Relaxed point defects in Nb3N (Pnma)

Each is one defect in a periodic cell, named by the atoms that it adds and removes. Nearby atoms may have rearranged, and its site needn't be the most stable one. Unless it was free, the lattice is the bulk crystal's, which may come from another functional.

One interstitial N atom (N17Nb48), relaxed in r2SCAN with the lattice free:
65
Lattice="0.0259 0.0005 10.9106 -5.5352 8.0106 5.4425 -22.1913 16.0203 -0.0524" pbc="T T T"
Nb -2.359 1.972 1.998
Nb -13.454 9.996 1.971
N -2.771 3.973 2.706
N -13.85 11.997 2.704
N -19.392 15.995 2.678
Nb -15.709 11.415 3.549
Nb -21.256 16.596 3.525
Nb -4.606 3.386 3.579
Nb -10.132 8.557 3.559
Nb -24.021 19.428 4.53
Nb -7.365 8.582 4.597
Nb -12.947 11.392 4.575
Nb -17.02 13.995 4.634
Nb -18.483 16.579 4.554
Nb -5.855 5.985 4.724
N -11.08 11.984 5.406
N -16.625 15.982 5.412
N -27.702 24.009 5.398
Nb -10.655 9.984 6.116
Nb -21.75 18.007 6.089
Nb -3.655 4.563 6.313
Nb -9.2 7.401 6.306
Nb -14.795 12.595 6.326
Nb -20.326 15.421 6.258
Nb -23.072 20.592 7.242
Nb -6.429 7.403 7.315
Nb -11.959 12.569 7.288
Nb -17.559 15.411 7.265
Nb -13.425 9.984 7.424
Nb -2.329 1.986 7.45
N -15.943 13.985 7.978
N -19.401 16.006 8.122
N -24.927 20.006 8.12
N -8.29 7.982 8.173
N -13.804 11.98 8.167
Nb -25.324 22.006 8.843
Nb -4.599 3.385 9.019
Nb -10.149 8.564 9.018
Nb -15.665 11.426 9
Nb -14.031 13.996 8.961
Nb -21.236 16.593 8.995
Nb -7.387 8.587 10.044
Nb -12.9 11.398 10.039
Nb -16.948 13.996 9.99
Nb -18.46 16.571 9.998
Nb -24.017 19.421 9.996
Nb -5.916 5.985 10.172
N -16.594 12.013 10.85
N -5.52 7.996 10.874
N -11.046 11.991 10.892
N -16.594 15.978 10.851
N -22.159 20.019 10.854
Nb -10.649 9.98 11.609
Nb -21.744 18.01 11.583
Nb -14.735 12.58 11.748
Nb -20.285 15.417 11.729
Nb -3.669 4.56 11.752
Nb -9.235 7.385 11.796
Nb -17.511 15.409 12.711
Nb -23.094 20.586 12.707
Nb -6.4 7.412 12.756
Nb -11.964 12.578 12.757
N -8.246 8 13.636
Nb -25.315 22.005 14.272
Nb -14.208 13.995 14.362
